Relaxed structures from a DFT study of Cl2 adsorbed on bare α-Al2O3(0001)

They can include metastable forms and reference structures, such as a clean host or a free molecule. Learned potentials proposed many of the starting structures, and made any amorphous part.

A slab (Al56Cl2O84), relaxed in r2SCAN+rVV10 with the first 35 atoms held:
142
Lattice="12.5758 0 0 -6.2879 10.891 0 0 0 24" pbc="T T F"
Al 0.001 0 5
Al 8.085 1.556 5
Al 3.594 3.112 5
Al -0.897 4.668 5
Al 7.187 6.224 5
Al 2.696 7.78 5
Al -1.796 9.335 5
O 11.002 0.59 5.137
O 1.299 1.069 5.137
O 3.871 1.453 5.137
O 6.511 2.146 5.137
O 9.383 2.625 5.137
O -0.621 3.009 5.137
O 2.019 3.702 5.137
O 4.892 4.181 5.137
O 7.464 4.565 5.137
O -2.472 5.258 5.137
O 0.401 5.737 5.137
O 2.972 6.121 5.137
O 5.612 6.814 5.137
O -4.091 7.293 5.137
O -1.519 7.677 5.137
O 1.121 8.369 5.137
O 3.994 8.848 5.137
O 6.565 9.233 5.137
O -3.37 9.925 5.137
O -0.498 10.404 5.137
O 2.074 10.789 5.137
Al 5.391 1.038 6.002
Al 0.899 2.594 6.002
Al 8.984 4.149 6.002
Al 4.492 5.705 6.002
Al 0.001 7.261 6.002
Al -4.49 8.817 6.002
Al 3.594 10.373 6.002
Al 2.695 0.519 6.283
Al 10.781 2.075 6.284
Al 6.29 3.631 6.283
Al 1.797 5.187 6.284
Al -2.694 6.742 6.284
Al 5.391 8.299 6.284
Al 0.9 9.854 6.284
O 4.278 0.062 7.283
O 6.792 0.562 7.283
O 9.594 0.934 7.281
O -0.214 1.619 7.28
O 2.302 2.116 7.279
O 5.102 2.49 7.282
O 7.868 3.174 7.283
O 10.382 3.674 7.278
O 0.613 4.047 7.281
O 3.38 4.732 7.279
O 5.894 5.229 7.282
O 8.694 5.602 7.281
O -1.112 6.286 7.282
O 1.403 6.785 7.282
O 4.204 7.158 7.282
O 6.972 7.84 7.281
O -3.088 8.339 7.281
O -0.286 8.714 7.282
O 2.481 9.398 7.282
O 4.996 9.896 7.282
O -4.777 10.266 7.279
Al 0.004 0.001 8.174
Al 8.087 1.556 8.177
Al 3.59 3.115 8.166
Al -0.898 4.665 8.175
Al 7.187 6.223 8.177
Al 2.696 7.781 8.177
Al -1.795 9.333 8.176
Al 5.391 1.038 8.579
Al 0.897 2.595 8.6
Al 8.984 4.151 8.584
Al 4.492 5.708 8.584
Al 0.002 7.259 8.585
Al -4.493 8.814 8.581
Al 3.597 10.374 8.584
O 8.375 0.105 9.477
O 11.178 0.48 9.477
O 1.118 0.966 9.465
O 3.88 1.66 9.479
O 6.679 2.032 9.483
O 9.198 2.533 9.479
O -0.62 3.224 9.465
O 2.204 3.592 9.47
O 4.711 4.089 9.476
O 7.474 4.772 9.479
O -2.302 5.147 9.479
O 0.218 5.643 9.48
O 2.984 6.326 9.482
O 5.786 6.702 9.479
O 8.3 7.199 9.479
O -1.507 7.885 9.479
O 1.294 8.257 9.48
O 3.81 8.756 9.479
O 6.58 9.439 9.48
O -3.197 9.809 9.475
O -0.683 10.315 9.483
Al 2.689 0.51 10.449
Al 10.79 2.08 10.473
Al 6.29 3.633 10.477
Al 1.792 5.178 10.48
Al -2.694 6.742 10.476
Al 5.392 8.303 10.476
Al 0.903 9.854 10.477
Al 3.596 3.127 10.737
Al 0.004 0.015 10.756
Al 8.091 1.557 10.758
Al -0.894 4.663 10.754
Al 7.186 6.226 10.759
Al 2.696 7.778 10.759
Al -1.796 9.337 10.76
O 6.971 0.448 11.622
O 9.611 1.142 11.622
O -0.392 1.538 11.614
O 2.448 2.017 11.592
O 5.102 2.697 11.622
O 7.684 3.081 11.624
O -2.016 3.561 11.626
O 0.62 4.243 11.621
O 3.193 4.633 11.628
O 6.064 5.116 11.623
O 8.705 5.809 11.624
O -1.297 6.191 11.62
O 1.575 6.669 11.625
O 4.216 7.367 11.625
O 6.787 7.75 11.624
O -2.918 8.231 11.623
O -0.276 8.921 11.624
O 2.299 9.304 11.623
O 5.175 9.79 11.622
O -4.763 10.484 11.622
O -2.204 10.87 11.618
Al 5.395 1.038 11.728
Al 8.984 4.151 11.761
Al 4.49 5.708 11.764
Al 0 7.261 11.762
Al -4.493 8.822 11.757
Al 3.598 10.374 11.762
Al 0.872 2.607 11.974
Cl 2.022 2.089 13.965
Cl 1.154 2.379 15.82

A slab (Al56Cl2O84), relaxed in r2SCAN+rVV10 with the first 35 atoms held:
142
Lattice="12.5758 0 0 -6.2879 10.891 0 0 0 24" pbc="T T F"
Al 0.001 0 5
Al 8.085 1.556 5
Al 3.594 3.112 5
Al -0.897 4.668 5
Al 7.187 6.224 5
Al 2.696 7.78 5
Al -1.796 9.335 5
O 11.002 0.59 5.137
O 1.299 1.069 5.137
O 3.871 1.453 5.137
O 6.511 2.146 5.137
O 9.383 2.625 5.137
O -0.621 3.009 5.137
O 2.019 3.702 5.137
O 4.892 4.181 5.137
O 7.464 4.565 5.137
O -2.472 5.258 5.137
O 0.401 5.737 5.137
O 2.972 6.121 5.137
O 5.612 6.814 5.137
O -4.091 7.293 5.137
O -1.519 7.677 5.137
O 1.121 8.369 5.137
O 3.994 8.848 5.137
O 6.565 9.233 5.137
O -3.37 9.925 5.137
O -0.498 10.404 5.137
O 2.074 10.789 5.137
Al 5.391 1.038 6.002
Al 0.899 2.594 6.002
Al 8.984 4.149 6.002
Al 4.492 5.705 6.002
Al 0.001 7.261 6.002
Al -4.49 8.817 6.002
Al 3.594 10.373 6.002
Al 2.696 0.518 6.283
Al 10.78 2.074 6.284
Al 6.289 3.632 6.284
Al 1.798 5.187 6.283
Al -2.694 6.743 6.284
Al 5.39 8.297 6.284
Al 0.899 9.854 6.283
O 4.277 0.062 7.282
O 6.793 0.561 7.282
O 9.594 0.933 7.282
O -0.214 1.618 7.283
O 2.301 2.118 7.282
O 5.104 2.488 7.279
O 7.871 3.173 7.282
O 10.385 3.672 7.282
O 0.61 4.045 7.283
O 3.378 4.73 7.28
O 5.894 5.227 7.281
O 8.695 5.601 7.282
O -1.114 6.286 7.281
O 1.399 6.785 7.279
O 4.205 7.157 7.28
O 6.975 7.844 7.279
O -3.088 8.341 7.281
O -0.288 8.714 7.281
O 2.48 9.397 7.281
O 4.995 9.896 7.282
O -4.778 10.271 7.283
Al 0 -0.001 8.177
Al 8.086 1.556 8.177
Al 3.598 3.114 8.166
Al -0.9 4.669 8.176
Al 7.185 6.226 8.175
Al 2.695 7.777 8.174
Al -1.796 9.337 8.177
Al 5.393 1.036 8.584
Al 0.899 2.593 8.579
Al 8.981 4.15 8.584
Al 4.495 5.707 8.6
Al -0.001 7.265 8.581
Al -4.489 8.816 8.584
Al 3.594 10.37 8.584
O 8.374 0.103 9.479
O 11.176 0.476 9.477
O 1.116 0.98 9.483
O 3.881 1.657 9.476
O 6.682 2.033 9.482
O 9.199 2.532 9.48
O -0.606 3.215 9.483
O 2.193 3.591 9.478
O 4.705 4.077 9.47
O 7.474 4.771 9.48
O -2.298 5.143 9.479
O 0.213 5.645 9.474
O 2.973 6.33 9.465
O 5.798 6.706 9.465
O 8.304 7.201 9.479
O -1.508 7.884 9.479
O 1.292 8.254 9.48
O 3.81 8.752 9.477
O 6.579 9.44 9.479
O -3.196 9.813 9.479
O -0.681 10.31 9.479
Al 1.792 5.197 10.449
Al 2.697 0.517 10.477
Al 10.778 2.072 10.477
Al 6.284 3.64 10.48
Al -2.695 6.743 10.476
Al 5.391 8.288 10.473
Al 0.903 9.851 10.476
Al 3.606 3.103 10.737
Al 8.083 1.557 10.759
Al -0.896 4.668 10.76
Al 7.181 6.223 10.754
Al 2.707 7.769 10.756
Al -1.793 9.336 10.759
Al 6.287 10.886 10.758
O 6.967 0.446 11.625
O 9.604 1.137 11.623
O -0.402 1.52 11.622
O 2.48 2.014 11.622
O 5.112 2.699 11.628
O 7.684 3.082 11.625
O -2.016 3.559 11.624
O 0.635 4.255 11.618
O 3.219 4.652 11.591
O 6.061 5.122 11.621
O 8.706 5.809 11.62
O -1.293 6.192 11.623
O 1.581 6.664 11.622
O 4.224 7.351 11.614
O 6.788 7.747 11.626
O -2.914 8.228 11.624
O -0.274 8.919 11.624
O 2.299 9.295 11.621
O 5.168 9.778 11.622
O -4.766 10.476 11.624
O -2.193 10.862 11.623
Al 0.897 2.59 11.728
Al 5.394 1.039 11.764
Al 8.983 4.15 11.762
Al 0.006 7.261 11.758
Al -4.49 8.816 11.761
Al 3.593 10.369 11.762
Al 4.517 5.723 11.974
Cl 3.486 4.984 13.962
Cl 4.158 5.586 15.824

A slab (Al56Cl2O84), relaxed in r2SCAN+rVV10 with the first 35 atoms held:
142
Lattice="12.5758 0 0 -6.2879 10.891 0 0 0 24" pbc="T T F"
Al 0.001 0 5
Al 8.085 1.556 5
Al 3.594 3.112 5
Al -0.897 4.668 5
Al 7.187 6.224 5
Al 2.696 7.78 5
Al -1.796 9.335 5
O 11.002 0.59 5.137
O 1.299 1.069 5.137
O 3.871 1.453 5.137
O 6.511 2.146 5.137
O 9.383 2.625 5.137
O -0.621 3.009 5.137
O 2.019 3.702 5.137
O 4.892 4.181 5.137
O 7.464 4.565 5.137
O -2.472 5.258 5.137
O 0.401 5.737 5.137
O 2.972 6.121 5.137
O 5.612 6.814 5.137
O -4.091 7.293 5.137
O -1.519 7.677 5.137
O 1.121 8.369 5.137
O 3.994 8.848 5.137
O 6.565 9.233 5.137
O -3.37 9.925 5.137
O -0.498 10.404 5.137
O 2.074 10.789 5.137
Al 5.391 1.038 6.002
Al 0.899 2.594 6.002
Al 8.984 4.149 6.002
Al 4.492 5.705 6.002
Al 0.001 7.261 6.002
Al -4.49 8.817 6.002
Al 3.594 10.373 6.002
Al 2.695 0.519 6.285
Al 10.78 2.074 6.285
Al 6.289 3.631 6.284
Al 1.797 5.187 6.282
Al -2.693 6.743 6.283
Al 5.392 8.299 6.284
Al 0.897 9.854 6.284
O 4.276 0.064 7.28
O 6.792 0.562 7.283
O 9.594 0.935 7.285
O -0.215 1.616 7.283
O 2.3 2.115 7.281
O 5.103 2.487 7.279
O 7.87 3.173 7.285
O 10.384 3.67 7.282
O 0.61 4.04 7.276
O 3.378 4.73 7.277
O 5.894 5.225 7.28
O 8.696 5.6 7.28
O -1.116 6.285 7.277
O 1.399 6.784 7.27
O 4.208 7.16 7.274
O 6.974 7.844 7.277
O -3.091 8.343 7.277
O -0.286 8.715 7.277
O 2.483 9.401 7.275
O 4.996 9.898 7.281
O -4.779 10.27 7.282
Al 8.084 1.554 8.177
Al 3.593 3.109 8.17
Al -0.895 4.667 8.168
Al 7.189 6.228 8.168
Al 2.694 7.781 8.162
Al -1.798 9.338 8.172
Al -6.286 10.889 8.178
Al 5.388 1.034 8.591
Al 0.899 2.59 8.589
Al 8.985 4.151 8.588
Al 4.49 5.708 8.607
Al -0.001 7.263 8.607
Al -4.49 8.819 8.592
Al 3.595 10.372 8.591
O 0.216 5.622 9.442
O 2.964 6.344 9.433
O 5.804 6.706 9.446
O -1.525 7.894 9.445
O 1.309 8.268 9.444
O 8.369 0.106 9.482
O 11.176 0.479 9.485
O 1.115 0.973 9.482
O 3.879 1.66 9.48
O 6.681 2.037 9.486
O 9.197 2.533 9.488
O -0.61 3.213 9.482
O 2.196 3.594 9.471
O 4.701 4.071 9.453
O 7.473 4.771 9.479
O -2.294 5.146 9.475
O 8.307 7.195 9.476
O 3.814 8.752 9.47
O 6.571 9.437 9.479
O -3.197 9.817 9.478
O -0.681 10.307 9.475
Al 2.701 0.518 10.476
Al 10.785 2.078 10.483
Al 6.273 3.649 10.483
Al 1.806 5.211 10.454
Al -2.672 6.751 10.467
Al 5.379 8.277 10.475
Al 0.892 9.828 10.478
Al 2.692 7.772 10.745
Al 8.078 1.555 10.762
Al 3.595 3.135 10.757
Al -0.874 4.683 10.754
Al 7.183 6.229 10.752
Al -1.786 9.32 10.757
Al 6.287 10.881 10.761
O 6.952 0.44 11.628
O 9.6 1.143 11.632
O -0.395 1.521 11.63
O 2.481 2.018 11.626
O 5.111 2.703 11.626
O 7.681 3.095 11.63
O -2.002 3.575 11.63
O 0.653 4.252 11.614
O 3.245 4.712 11.559
O 6.009 5.149 11.57
O 8.716 5.805 11.623
O -1.239 6.236 11.565
O 1.508 6.697 11.553
O 4.212 7.3 11.573
O 6.787 7.749 11.62
O -2.918 8.222 11.62
O -0.265 8.857 11.575
O 2.3 9.299 11.618
O 5.156 9.77 11.626
O -4.766 10.473 11.628
O -2.188 10.851 11.626
Al 5.382 1.043 11.811
Al 0.902 2.591 11.808
Al 8.994 4.149 11.807
Al -4.489 8.815 11.808
Al 3.588 10.372 11.809
Al 4.5 5.72 12.272
Al 0.002 7.267 12.267
Cl 4.519 5.679 14.4
Cl 0.038 7.234 14.395

A slab (Al56Cl2O84), relaxed in r2SCAN+rVV10 with the first 35 atoms held:
142
Lattice="12.5758 0 0 -6.2879 10.891 0 0 0 24" pbc="T T F"
Al 0.001 0 5
Al 8.085 1.556 5
Al 3.594 3.112 5
Al -0.897 4.668 5
Al 7.187 6.224 5
Al 2.696 7.78 5
Al -1.796 9.335 5
O 11.002 0.59 5.137
O 1.299 1.069 5.137
O 3.871 1.453 5.137
O 6.511 2.146 5.137
O 9.383 2.625 5.137
O -0.621 3.009 5.137
O 2.019 3.702 5.137
O 4.892 4.181 5.137
O 7.464 4.565 5.137
O -2.472 5.258 5.137
O 0.401 5.737 5.137
O 2.972 6.121 5.137
O 5.612 6.814 5.137
O -4.091 7.293 5.137
O -1.519 7.677 5.137
O 1.121 8.369 5.137
O 3.994 8.848 5.137
O 6.565 9.233 5.137
O -3.37 9.925 5.137
O -0.498 10.404 5.137
O 2.074 10.789 5.137
Al 5.391 1.038 6.002
Al 0.899 2.594 6.002
Al 8.984 4.149 6.002
Al 4.492 5.705 6.002
Al 0.001 7.261 6.002
Al -4.49 8.817 6.002
Al 3.594 10.373 6.002
Al 2.696 0.518 6.284
Al 10.779 2.075 6.283
Al 6.29 3.629 6.284
Al 1.799 5.187 6.286
Al -2.694 6.742 6.282
Al 5.389 8.299 6.284
Al 0.9 9.854 6.285
O 4.28 0.064 7.279
O 6.792 0.559 7.28
O 9.593 0.93 7.277
O -0.213 1.618 7.28
O 2.301 2.117 7.285
O 5.102 2.489 7.282
O 7.868 3.173 7.278
O 10.387 3.67 7.276
O 0.614 4.045 7.282
O 3.378 4.729 7.285
O 5.89 5.229 7.275
O 8.698 5.598 7.27
O -1.107 6.288 7.275
O 1.404 6.785 7.284
O 4.203 7.156 7.281
O 6.968 7.843 7.274
O -3.088 8.339 7.277
O -0.284 8.713 7.28
O 2.48 9.396 7.282
O 4.993 9.897 7.277
O -4.775 10.271 7.28
Al 12.573 -0.001 8.169
Al 8.085 1.553 8.172
Al 3.596 3.112 8.177
Al -0.897 4.67 8.168
Al 7.187 6.222 8.161
Al 2.698 7.781 8.178
Al -1.792 9.336 8.169
Al 5.394 1.037 8.591
Al 0.898 2.593 8.588
Al 8.983 4.146 8.607
Al 4.493 5.706 8.591
Al 0.005 7.261 8.589
Al -4.491 8.813 8.607
Al 3.592 10.372 8.591
O 9.199 2.511 9.445
O 7.457 4.778 9.444
O -2.279 5.155 9.441
O 8.297 7.173 9.432
O 6.564 9.452 9.446
O 8.37 0.102 9.479
O 11.176 0.483 9.476
O 1.116 0.974 9.48
O 3.88 1.655 9.486
O 6.687 2.036 9.475
O -0.612 3.219 9.475
O 2.193 3.586 9.488
O 4.709 4.082 9.482
O 0.22 5.643 9.482
O 2.982 6.327 9.485
O 5.787 6.706 9.469
O -1.513 7.883 9.47
O 1.297 8.258 9.482
O 3.814 8.751 9.479
O -3.179 9.814 9.454
O -0.68 10.308 9.48
Al 2.689 0.495 10.485
Al 10.762 2.088 10.468
Al 6.314 3.636 10.479
Al 1.793 5.189 10.484
Al -2.718 6.737 10.451
Al 5.415 8.298 10.475
Al 0.899 9.858 10.477
Al 7.196 6.224 10.743
Al 8.094 1.572 10.758
Al 3.599 3.105 10.762
Al -0.922 4.679 10.754
Al 2.705 7.782 10.761
Al -1.814 9.324 10.757
Al 6.288 10.884 10.753
O 6.969 0.458 11.626
O 9.611 1.141 11.62
O -0.4 1.532 11.624
O 2.464 1.992 11.631
O 5.127 2.688 11.628
O 7.735 3.121 11.575
O 10.491 3.587 11.566
O 0.602 4.256 11.63
O 3.195 4.63 11.632
O 6.07 5.122 11.617
O 8.719 5.736 11.55
O -1.312 6.218 11.614
O 1.577 6.676 11.631
O 4.233 7.358 11.626
O 6.844 7.775 11.572
O -3.006 8.232 11.556
O -0.291 8.918 11.626
O 2.298 9.305 11.629
O 5.168 9.78 11.621
O -4.766 10.407 11.573
O -2.199 10.853 11.627
Al 5.391 1.027 11.812
Al 0.895 2.602 11.808
Al 4.496 5.699 11.811
Al 0.001 7.264 11.807
Al 3.595 10.374 11.807
Al 8.978 4.147 12.267
Al -4.506 8.812 12.272
Cl 8.983 4.207 14.394
Cl -4.467 8.82 14.399
